Relaxed point defects in SiB2O5 (P212121)

Each is one defect in a periodic cell, named by the atoms that it adds and removes. Nearby atoms may have rearranged, and its site needn't be the most stable one. Unless it was free, the lattice is the bulk crystal's, which may come from another functional.

One interstitial Cu atom (B32CuO80Si16, charge +1), loosely relaxed in r2SCAN:
129
Lattice="0 -8.759 0 0 -4.3795 8.3153 -15.2675 0 0" pbc="T T T"
O -13.418 -6.759 0.034
O -1.872 -6.322 0.013
O -13.411 -2.395 0.037
O -1.862 -1.945 0.014
O -9.545 -0.215 0.033
B -3.1 -6.887 0.236
B -4.509 -4.699 0.223
B -3.087 -2.514 0.239
B -4.512 -0.316 0.222
O -0.009 -8.727 0.276
O -0.015 -4.346 0.274
O -11.045 -7.08 0.361
O -11.883 -4.888 0.357
O -11.026 -2.695 0.365
O -11.898 -0.511 0.358
Si -14.336 -7.634 1.038
Si -0.941 -5.448 1.026
Si -14.338 -3.259 1.04
Si -0.937 -1.066 1.031
O -4.261 -9.268 1.702
O -3.399 -7.082 1.708
O -4.26 -4.89 1.704
O -3.391 -2.701 1.708
B -12.182 -9.079 1.836
B -10.785 -6.893 1.835
O -0.008 -6.54 1.791
B -12.183 -4.7 1.83
B -10.77 -2.509 1.847
O -0.004 -2.16 1.795
O -1.876 -8.962 2.029
O -1.875 -4.587 2.031
O -13.413 -8.51 2.055
O -5.757 -6.8 2.083
O -9.535 -6.367 2.061
O -13.417 -4.142 2.051
O -5.746 -2.423 2.08
O -9.523 -2 2.115
O -7.628 -8.823 2.313
B -3.097 -8.429 2.3
B -4.509 -6.239 2.304
O -7.61 -4.41 2.32
B -3.094 -4.048 2.293
B -4.507 -1.856 2.309
O -11.051 -8.233 2.438
O -11.91 -6.046 2.445
O -11.06 -3.853 2.436
O -11.908 -1.664 2.445
Si -6.68 -7.733 3.035
Si -8.622 -5.478 3.021
Si -8.594 -9.887 3.103
Si -6.686 -3.291 3.066
O -4.236 -10.422 3.786
O -3.373 -8.236 3.784
O -7.682 -6.63 3.771
O -4.226 -6.043 3.783
O -3.367 -3.852 3.781
O -7.637 -2.227 3.845
B -12.162 -10.615 3.93
B -10.744 -8.424 3.909
B -12.163 -6.239 3.929
B -10.761 -4.046 3.904
O -9.495 -8.985 4.11
O -5.764 -8.536 4.095
O -9.508 -4.621 4.082
O -5.748 -4.173 4.094
O -1.874 -10.7 4.176
O -13.388 -6.772 4.204
O -1.87 -6.322 4.185
O -13.388 -2.388 4.202
B -4.526 -9.077 4.375
O -0.01 -8.72 4.436
B -3.096 -6.895 4.393
B -4.471 -4.694 4.361
O -0.003 -4.344 4.437
B -3.104 -2.498 4.398
O -11.856 -9.271 4.518
O -10.994 -7.076 4.528
O -11.863 -4.892 4.518
O -10.998 -2.703 4.524
Si -0.939 -9.823 5.185
Si -14.326 -7.636 5.198
Cu -6.985 -5.494 5.189
Si -0.933 -5.442 5.191
Si -14.325 -3.253 5.196
O -3.414 -11.458 5.866
O 0.001 -10.915 5.944
O -4.281 -9.27 5.859
O -3.41 -7.088 5.868
O -15.262 -6.535 5.948
O -4.256 -4.895 5.852
B -10.75 -11.268 6.012
B -12.166 -9.081 5.986
B -10.763 -6.887 6.015
B -12.169 -4.699 5.989
O -1.886 -8.966 6.181
O -13.402 -8.522 6.203
O -1.875 -4.574 6.185
O -13.399 -4.132 6.207
O -5.78 -11.187 6.275
O -9.512 -10.736 6.29
O -5.766 -6.788 6.286
O -9.527 -6.345 6.32
B -4.531 -10.615 6.474
O -7.641 -8.76 6.541
B -3.107 -8.438 6.46
B -4.482 -6.235 6.485
B -3.094 -4.037 6.461
O -11.903 -10.427 6.599
O -11.045 -8.232 6.598
O -11.913 -6.047 6.6
O -7.686 -4.361 6.614
O -11.037 -3.859 6.601
Si -6.692 -12.008 7.34
Si -8.602 -9.854 7.29
Si -6.7 -7.688 7.315
Si -8.64 -5.5 7.373
O -3.373 -12.612 7.939
O -4.236 -10.424 7.946
O -3.364 -8.239 7.942
O -4.22 -6.043 7.944
B -10.787 -12.8 8.08
O -7.646 -10.927 8.072
B -12.189 -10.612 8.077
B -10.769 -8.421 8.073
O -7.637 -6.579 8.066
B -12.187 -6.237 8.083
O -5.758 -12.932 8.273
O -9.521 -8.971 8.296
O -5.745 -8.542 8.276

One interstitial Cu atom (B32CuO80Si16, charge +3), loosely relaxed in r2SCAN:
129
Lattice="0 -8.759 0 0 -4.3795 8.3153 -15.2675 0 0" pbc="T T T"
O -13.405 -6.773 0.019
O -1.849 -6.342 0.02
O -13.382 -2.417 0.023
O -1.845 -1.959 0.011
O -9.518 -0.201 0.048
B -3.077 -6.911 0.241
B -4.473 -4.721 0.222
B -3.067 -2.542 0.238
B -4.484 -0.342 0.233
O -15.249 -8.747 0.277
O -15.26 -4.37 0.294
O -11.04 -7.1 0.357
O -11.865 -4.903 0.351
O -10.991 -2.715 0.359
O -11.869 -0.536 0.354
Si -14.314 -7.645 1.035
Si -0.929 -5.47 1.046
Si -14.308 -3.275 1.038
Si -0.923 -1.08 1.035
O -4.231 -9.292 1.707
O -3.374 -7.102 1.714
O -4.24 -4.91 1.703
O -3.36 -2.724 1.711
B -12.158 -9.108 1.834
B -10.775 -6.931 1.824
O -15.248 -6.556 1.802
B -12.147 -4.722 1.825
B -10.742 -2.526 1.843
O -15.242 -2.172 1.787
O -1.847 -8.977 2.043
O -13.388 -8.528 2.049
O -9.496 -6.435 2.036
O -5.733 -6.817 2.063
O -1.857 -4.612 2.064
O -13.382 -4.157 2.054
O -5.703 -2.456 2.086
O -9.499 -2.003 2.106
O -7.612 -8.82 2.322
B -3.071 -8.446 2.31
B -4.482 -6.259 2.297
O -7.585 -4.413 2.267
B -3.085 -4.07 2.298
B -4.468 -1.874 2.316
O -11.032 -8.259 2.436
O -11.868 -6.066 2.443
O -11.017 -3.877 2.433
O -11.886 -1.692 2.441
Si -8.611 -5.477 2.926
Si -6.627 -7.759 3.02
Si -6.676 -3.299 3.043
Si -8.577 -9.898 3.108
O -4.219 -10.439 3.794
O -3.359 -8.257 3.79
O -7.61 -6.578 3.766
O -4.228 -6.066 3.784
O -3.403 -3.867 3.781
O -7.621 -2.249 3.837
B -12.133 -10.638 3.924
B -10.718 -8.445 3.91
B -12.121 -6.256 3.928
B -10.719 -4.061 3.901
O -9.464 -8.992 4.117
O -5.745 -8.543 4.11
O -9.441 -4.648 4.054
O -5.809 -4.247 4.122
O -1.854 -10.741 4.181
O -13.352 -6.783 4.202
O -1.867 -6.351 4.202
O -13.358 -2.415 4.202
B -4.504 -9.096 4.384
O -15.237 -8.755 4.442
B -3.098 -6.919 4.401
B -4.474 -4.726 4.369
O -15.251 -4.369 4.446
B -3.095 -2.518 4.408
O -11.826 -9.293 4.513
O -10.954 -7.095 4.526
O -11.809 -4.913 4.517
O -10.96 -2.726 4.518
Si -0.926 -9.849 5.185
Si -14.293 -7.653 5.192
Cu -7.051 -5.512 5.195
Si -0.924 -5.464 5.195
Si -14.3 -3.276 5.194
O -3.398 -11.478 5.872
O -15.241 -10.935 5.938
O -4.268 -9.292 5.868
O -3.441 -7.11 5.869
O -15.237 -6.557 5.938
O -4.263 -4.909 5.854
B -10.723 -11.289 6.006
B -12.128 -9.103 5.978
B -10.72 -6.911 6.007
B -12.129 -4.724 5.983
O -1.868 -8.967 6.161
O -13.364 -8.534 6.203
O -1.866 -4.596 6.185
O -13.37 -4.168 6.198
O -5.76 -11.218 6.279
O -9.48 -10.773 6.282
O -5.828 -6.745 6.278
O -9.467 -6.347 6.315
B -4.509 -10.637 6.48
B -3.094 -8.459 6.46
B -4.485 -6.238 6.486
B -3.077 -4.05 6.469
O -11.874 -10.445 6.592
O -7.629 -8.782 6.551
O -10.999 -8.253 6.593
O -11.862 -6.071 6.596
O -7.615 -4.449 6.619
O -11.013 -3.88 6.601
Si -8.589 -9.886 7.287
Si -6.697 -7.721 7.342
Si -6.643 -12.025 7.367
Si -8.637 -5.546 7.452
O -3.353 -12.638 7.944
O -3.33 -8.266 7.946
O -4.214 -6.073 7.94
O -4.214 -10.447 7.951
B -10.782 -12.808 8.077
O -7.637 -10.971 8.068
B -12.174 -10.623 8.067
B -10.745 -8.446 8.072
O -7.632 -6.622 8.117
B -12.151 -6.262 8.075
O -5.737 -12.963 8.295
O -9.502 -9.01 8.308
O -5.702 -8.55 8.261

One interstitial Cu atom (B32CuO80Si16, charge -1), loosely relaxed in r2SCAN:
129
Lattice="0 -8.759 0 0 -4.3795 8.3153 -15.2675 0 0" pbc="T T T"
O -9.487 -0.219 0.011
O -13.352 -2.368 0.067
O -1.94 -1.988 0.051
O -0.024 -8.796 0.222
B -3.175 -6.934 0.229
B -4.576 -4.746 0.233
O -0.042 -4.298 0.201
B -4.54 -0.352 0.229
B -3.168 -2.553 0.253
O -10.981 -7.066 0.376
O -11.862 -4.892 0.368
O -10.994 -2.699 0.382
O -11.836 -0.501 0.373
Si -14.3 -7.702 0.877
Si -1.024 -5.394 0.858
Si -14.33 -3.251 0.991
Si -0.978 -1.103 1.007
O -0.026 -6.542 1.479
O -4.274 -9.307 1.715
O -3.433 -7.11 1.718
O -4.315 -4.938 1.715
O -3.45 -2.753 1.723
B -12.155 -9.064 1.84
B -12.177 -4.707 1.843
O -0.01 -2.174 1.76
B -10.746 -6.876 1.863
B -10.77 -2.509 1.864
O -1.883 -8.969 2.023
O -13.41 -8.495 1.989
O -1.915 -4.613 1.961
O -13.436 -4.165 2.013
O -5.808 -6.864 2.062
O -9.506 -6.353 2.124
O -5.79 -2.432 2.111
O -9.529 -1.996 2.13
B -3.126 -8.454 2.312
B -4.587 -6.28 2.322
B -3.148 -4.098 2.306
B -4.541 -1.891 2.332
O -7.655 -8.812 2.358
O -7.613 -4.426 2.352
O -11.039 -8.223 2.455
O -11.886 -6.04 2.467
O -11.068 -3.842 2.458
O -11.919 -1.651 2.461
Si -8.593 -9.901 3.125
Si -6.714 -7.719 3.11
Si -8.57 -5.5 3.124
Si -6.702 -3.318 3.121
Cu -0.045 -6.606 3.313
O -4.24 -10.471 3.795
O -3.412 -8.273 3.794
O -4.385 -6.102 3.8
O -3.404 -3.915 3.776
B -10.723 -8.422 3.937
O -7.642 -6.613 3.869
B -10.723 -4.018 3.927
O -7.658 -2.238 3.874
B -12.175 -10.587 3.962
B -12.05 -6.229 3.996
O -9.501 -9.03 4.14
O -5.787 -8.596 4.105
O -9.47 -4.574 4.113
O -5.787 -4.161 4.141
O -1.876 -10.772 4.239
O -2.119 -6.209 4.275
O -13.384 -2.38 4.273
B -4.55 -9.132 4.379
B -3.237 -6.908 4.44
O -13.144 -6.819 4.43
B -4.569 -4.742 4.394
B -3.112 -2.576 4.421
O -11.867 -9.236 4.525
O -15.244 -8.889 4.546
O -10.837 -7.059 4.528
O -11.792 -4.87 4.548
O -10.987 -2.67 4.532
O -0.038 -4.266 4.556
Si -14.483 -7.5 5.181
Si -0.814 -5.629 5.186
Si -0.955 -9.903 5.282
Si -14.324 -3.244 5.291
O -3.434 -11.527 5.877
O -4.311 -9.337 5.867
O -3.516 -7.159 5.897
O -4.29 -4.948 5.865
B -10.736 -11.237 6.012
B -12.244 -9.02 5.986
B -10.69 -6.895 6.028
B -12.114 -4.693 6.013
O -0.006 -10.952 6.109
O -5.803 -11.223 6.247
O -1.938 -8.998 6.208
O -13.453 -8.492 6.215
O -1.858 -4.664 6.207
O -13.351 -4.148 6.242
O -9.492 -10.731 6.285
O -5.838 -6.802 6.278
O -9.461 -6.372 6.33
O -0.026 -6.572 6.35
B -4.556 -10.682 6.467
O -7.653 -8.778 6.54
B -3.172 -8.485 6.469
B -4.58 -6.27 6.489
O -7.639 -4.418 6.549
B -3.056 -4.139 6.451
O -11.875 -10.4 6.6
O -11.038 -8.216 6.611
O -11.829 -6.026 6.627
O -11 -3.831 6.616
Si -6.703 -12.077 7.29
Si -8.584 -9.876 7.299
Si -6.725 -7.688 7.305
Si -8.566 -5.497 7.335
O -3.391 -12.665 7.958
O -7.64 -10.975 8.046
O -4.31 -10.48 7.956
O -3.426 -8.29 7.961
O -4.285 -6.088 7.965
B -10.72 -12.788 8.085
B -12.123 -10.607 8.06
B -10.748 -8.421 8.072
O -7.642 -6.598 8.102
B -12.127 -6.229 8.089
O -5.773 -12.949 8.281
O -13.343 -11.177 8.287
O -1.971 -10.708 8.26
O -9.51 -8.993 8.303
O -5.798 -8.572 8.287

One interstitial Cu atom (B32CuO80Si16, atomic moments summing to 0.6 μB), loosely relaxed in r2SCAN:
129
Lattice="0 -8.759 0 0 -4.3795 8.3153 -15.2675 0 0" pbc="T T T"
O -13.397 -6.765 0.04
O -1.87 -6.346 0
O -13.418 -2.376 0.041
O -1.878 -1.951 0.011
O -9.554 -0.213 0.04
B -3.101 -6.909 0.237
B -4.507 -4.71 0.22
O -0.013 -4.351 0.241
B -3.104 -2.526 0.239
B -4.519 -0.337 0.235
O -0.003 -8.734 0.28
O -11.012 -7.05 0.372
O -11.896 -4.873 0.36
O -11.042 -2.677 0.362
O -11.904 -0.484 0.364
Si -14.326 -7.636 1.034
Si -0.936 -5.458 0.995
Si -14.347 -3.262 1.022
Si -0.947 -1.072 1.021
O -4.271 -9.3 1.708
O -3.397 -7.107 1.705
O -4.25 -4.913 1.701
O -3.407 -2.727 1.703
B -12.17 -9.046 1.846
O -0.003 -6.538 1.773
B -12.199 -4.69 1.835
B -10.79 -2.494 1.848
O -0.019 -2.172 1.781
B -10.715 -6.837 1.87
O -1.879 -8.976 2.023
O -1.859 -4.595 1.996
O -13.45 -4.15 2.043
O -13.412 -8.495 2.066
O -5.751 -6.824 2.107
O -9.509 -6.291 2.14
O -7.631 -4.406 2.115
O -5.788 -2.467 2.132
O -9.546 -1.999 2.108
O -7.6 -8.893 2.267
B -3.11 -8.458 2.3
B -4.509 -6.261 2.308
B -3.077 -4.061 2.282
B -4.564 -1.909 2.328
O -11.042 -8.202 2.444
O -11.115 -3.821 2.434
O -11.915 -6.025 2.452
O -11.92 -1.632 2.45
Si -6.683 -7.793 3.03
Si -8.589 -9.909 3.091
Si -6.764 -3.41 3.117
Si -8.508 -5.404 3.153
O -4.211 -10.459 3.79
O -3.36 -8.262 3.783
O -7.717 -6.796 3.779
O -4.186 -6.061 3.777
O -3.263 -3.878 3.783
B -12.176 -10.588 3.936
B -10.732 -8.407 3.904
B -12.169 -6.223 3.929
B -10.812 -4.025 3.896
O -7.665 -2.243 3.853
O -9.5 -8.998 4.093
O -5.746 -8.595 4.081
O -9.599 -4.59 4.089
O -5.594 -4.122 4.054
O -1.851 -10.69 4.179
O -13.391 -6.777 4.2
O -1.851 -6.35 4.207
O -13.412 -2.362 4.2
B -4.516 -9.119 4.371
O -0.006 -8.713 4.443
B -3.089 -6.919 4.394
B -4.395 -4.706 4.351
O -0.003 -4.341 4.444
B -3.075 -2.515 4.391
O -11.868 -9.245 4.522
O -10.999 -7.056 4.534
O -11.921 -4.871 4.523
O -11.039 -2.677 4.53
Cu -7.039 -5.259 5.014
Si -0.935 -9.814 5.193
Si -14.319 -7.631 5.203
Si -0.926 -5.447 5.2
Si -14.33 -3.24 5.2
O -3.393 -11.476 5.868
O -4.269 -9.294 5.861
O -3.428 -7.109 5.865
O -4.219 -4.908 5.852
B -10.753 -11.254 6.01
O 0 -10.905 5.958
B -12.165 -9.066 5.99
B -10.768 -6.867 6.014
O -15.245 -6.529 5.963
B -12.182 -4.68 5.995
O -1.879 -8.957 6.186
O -13.408 -8.518 6.215
O -1.851 -4.582 6.206
O -13.413 -4.107 6.226
O -5.768 -11.206 6.284
O -9.514 -10.729 6.291
O -5.802 -6.741 6.258
O -9.537 -6.334 6.333
B -4.52 -10.638 6.474
O -7.642 -8.758 6.54
B -3.113 -8.447 6.46
B -4.507 -6.239 6.472
B -3.083 -4.057 6.469
O -11.9 -10.408 6.607
O -11.059 -8.212 6.598
O -11.926 -6.026 6.604
O -11.048 -3.841 6.606
O -7.681 -4.362 6.673
Si -8.603 -9.845 7.296
Si -6.7 -7.675 7.297
Si -6.688 -12.007 7.36
Si -8.642 -5.501 7.386
O -3.367 -12.634 7.944
O -4.229 -10.441 7.948
O -3.355 -8.254 7.941
O -4.237 -6.062 7.941
B -10.782 -12.776 8.09
O -7.643 -10.915 8.074
B -12.167 -10.602 8.091
B -10.779 -8.405 8.072
O -7.644 -6.588 8.064
B -12.191 -6.215 8.087
O -5.722 -8.534 8.239
O -5.748 -12.926 8.29
O -9.54 -8.961 8.281

One interstitial Cu atom (B32CuO80Si16, charge +2, atomic moments summing to 1 μB), relaxed in r2SCAN:
129
Lattice="0 -8.759 0 0 -4.3795 8.3153 -15.2675 0 0" pbc="T T T"
O -13.423 -6.754 0.027
O -1.874 -6.315 0.019
O -13.399 -2.4 0.031
O -1.871 -1.933 0.014
O -9.534 -0.18 0.044
B -3.094 -6.887 0.241
B -4.495 -4.699 0.22
B -3.083 -2.516 0.24
B -4.504 -0.321 0.231
O -0.015 -8.72 0.27
O -0.019 -4.343 0.283
O -11.054 -7.079 0.362
O -11.882 -4.884 0.353
O -11.007 -2.695 0.362
O -11.888 -0.515 0.354
Si -14.342 -7.631 1.034
Si -0.937 -5.446 1.039
Si -14.334 -3.257 1.038
Si -0.93 -1.064 1.031
O -4.257 -9.273 1.705
O -3.396 -7.081 1.714
O -4.266 -4.89 1.7
O -3.386 -2.703 1.712
B -12.186 -9.084 1.833
B -10.795 -6.908 1.83
O -0.007 -6.541 1.801
B -12.176 -4.698 1.827
B -10.767 -2.506 1.846
O -15.264 -2.156 1.791
O -1.873 -8.964 2.037
O -13.41 -8.509 2.045
O -9.514 -6.413 2.048
O -1.882 -4.593 2.05
O -5.755 -6.799 2.056
O -13.404 -4.135 2.053
O -5.731 -2.437 2.084
O -9.519 -1.984 2.108
O -7.638 -8.796 2.322
B -3.088 -8.428 2.308
B -4.504 -6.239 2.293
O -7.607 -4.393 2.265
B -3.099 -4.051 2.295
B -4.492 -1.856 2.312
O -11.05 -8.238 2.437
O -11.89 -6.044 2.443
O -11.034 -3.857 2.434
O -11.906 -1.67 2.441
Si -8.634 -5.452 2.939
Si -6.649 -7.737 3.017
Si -6.704 -3.279 3.042
Si -8.602 -9.876 3.107
O -4.248 -10.42 3.792
O -3.381 -8.234 3.789
O -7.618 -6.554 3.763
O -4.256 -6.045 3.782
O -3.42 -3.848 3.78
O -7.638 -2.22 3.836
B -12.159 -10.619 3.925
B -10.743 -8.425 3.911
B -12.151 -6.238 3.929
B -10.743 -4.043 3.904
O -9.484 -8.971 4.117
O -5.767 -8.521 4.107
O -9.462 -4.624 4.064
O -5.831 -4.222 4.121
O -1.883 -10.71 4.181
O -13.372 -6.767 4.206
O -1.894 -6.322 4.2
O -13.378 -2.394 4.206
B -4.525 -9.075 4.38
O -0.006 -8.722 4.433
B -3.113 -6.895 4.401
B -4.49 -4.703 4.364
O -0.011 -4.344 4.437
B -3.113 -2.495 4.407
O -11.846 -9.274 4.514
O -10.974 -7.076 4.528
O -11.83 -4.893 4.517
O -10.978 -2.706 4.522
Si -0.935 -9.824 5.181
Si -14.322 -7.635 5.192
Cu -7.045 -5.481 5.196
Si -0.934 -5.446 5.191
Si -14.327 -3.256 5.195
O -3.423 -11.459 5.871
O 0 -10.916 5.942
O -4.296 -9.272 5.865
O -3.462 -7.09 5.87
O -15.262 -6.539 5.943
O -4.291 -4.89 5.852
B -10.75 -11.269 6.01
B -12.16 -9.079 5.979
B -10.748 -6.89 6.01
B -12.158 -4.7 5.983
O -1.897 -8.956 6.162
O -13.388 -8.515 6.199
O -1.893 -4.582 6.18
O -13.391 -4.143 6.195
O -5.784 -11.197 6.278
O -9.501 -10.751 6.283
O -5.851 -6.728 6.276
O -9.487 -6.333 6.31
B -4.53 -10.617 6.478
O -7.646 -8.765 6.549
B -3.113 -8.44 6.461
B -4.506 -6.221 6.485
B -3.095 -4.033 6.467
O -11.895 -10.423 6.595
O -11.019 -8.233 6.595
O -11.885 -6.048 6.597
O -7.634 -4.424 6.628
O -11.029 -3.859 6.603
Si -8.613 -9.863 7.288
Si -6.723 -7.699 7.34
Si -6.666 -12.003 7.367
Si -8.663 -5.53 7.444
O -3.377 -12.616 7.943
O -4.239 -10.425 7.949
O -3.357 -8.242 7.944
O -4.242 -6.052 7.939
B -10.802 -12.789 8.08
O -7.663 -10.952 8.069
B -12.198 -10.606 8.071
B -10.767 -8.425 8.073
O -7.65 -6.598 8.117
B -12.179 -6.242 8.077
O -5.759 -12.94 8.297
O -9.52 -8.987 8.308
O -5.73 -8.531 8.262
